Relaxed structures: Fm-3m Ir(100) on Fm-3m Co2MnGa(100)

2 cells of Ir(100) on 1 of Co2MnGa(100), with [010] along [011]; the film is strained by +4.4% and +4.4% in the plane and −3.0% along its normal. The learned potential PET-MAD placed the film on the substrate, for up to three pairs of terminations. DFT then relaxed up to 6 Å on each side of the interface, with the rest of the substrate held and the rest of the film rigid, and the same atoms of each slab alone.

The interface (Co10Ga5Ir14Mn5), relaxed in r2SCAN+rVV10:
34
Lattice="4.0022 0 0 0 4.0022 0 0 0 40.32" pbc="T T F"
Co 2.001 0 7.425
Co 0 2.001 7.425
Mn 0 0 8.841
Ga 2.001 2.001 8.841
Co 2.001 0 10.255
Co 0 2.001 10.255
Ga 0 0 11.67
Mn 2.001 2.001 11.67
Co 2.001 0 13.085
Co 0 2.001 13.085
Mn 0 0 14.5
Ga 2.001 2.001 14.5
Co 2.001 0 15.917
Co 0 2.001 15.917
Ga 0 0 17.329
Mn 2.001 2.001 17.328
Co 2.001 0 18.763
Co 0 2.001 18.763
Mn 0 0 20.159
Ga 2.001 2.001 20.151
Ir 2.001 0 21.829
Ir 0 2.001 21.829
Ir 0 0 23.697
Ir 2.001 2.001 23.688
Ir 2.001 0 25.517
Ir 4.002 2.001 25.517
Ir 0 0 27.376
Ir 2.001 2.001 27.376
Ir 2.001 0.001 29.246
Ir 0 2.002 29.246
Ir 2.002 2 31.124
Ir 0.001 4.001 31.124
Ir 0.003 2 32.853
Ir 2.004 4.001 32.853

The strained slab of Fm-3m Ir(100) alone (Ir14), relaxed in r2SCAN+rVV10:
14
Lattice="4.0022 0 0 0 4.0022 0 0 0 24" pbc="T T F"
Ir 1.997 0.002 6.553
Ir 3.998 2.003 6.553
Ir 3.998 0.002 8.27
Ir 1.998 2.003 8.27
Ir 1.998 0.002 10.17
Ir 3.999 2.003 10.17
Ir 3.998 0.002 12
Ir 1.997 2.003 12
Ir 1.997 0.002 13.87
Ir 3.998 2.003 13.87
Ir 3.999 0.001 15.748
Ir 1.998 2.002 15.748
Ir 2.001 0 17.477
Ir 0 2.001 17.477

The interface (Co10Ga5Ir14Mn5), relaxed in r2SCAN+rVV10:
34
Lattice="4.0022 0 0 0 4.0022 0 0 0 38.4" pbc="T T F"
Ga 0 0 6.512
Mn 2.001 2.001 6.512
Co 2.001 0 7.927
Co 0 2.001 7.927
Mn 0 0 9.342
Ga 2.001 2.001 9.342
Co 2.001 0 10.757
Co 0 2.001 10.757
Ga 0 0 12.172
Mn 2.001 2.001 12.172
Co 2.001 0 13.587
Co 0 2.001 13.587
Mn 0 0 14.992
Ga 2.001 2.001 14.996
Co 2.001 0 16.408
Co 0 2.001 16.408
Ga 0 0 17.799
Mn 2.001 2.001 17.826
Co 2.001 0 19.327
Co 0 2.001 19.327
Ir 0 0 20.909
Ir 2.001 2.001 20.9
Ir 2.001 0 22.772
Ir 0 2.002 22.772
Ir 0 0 24.608
Ir 2.001 2.001 24.614
Ir 2.001 0 26.459
Ir 0 2.001 26.459
Ir 0 0.001 28.328
Ir 2.001 2.002 28.328
Ir 0.001 2 30.206
Ir 2.002 4.001 30.206
Ir 2.005 2 31.936
Ir 0.004 4.001 31.936
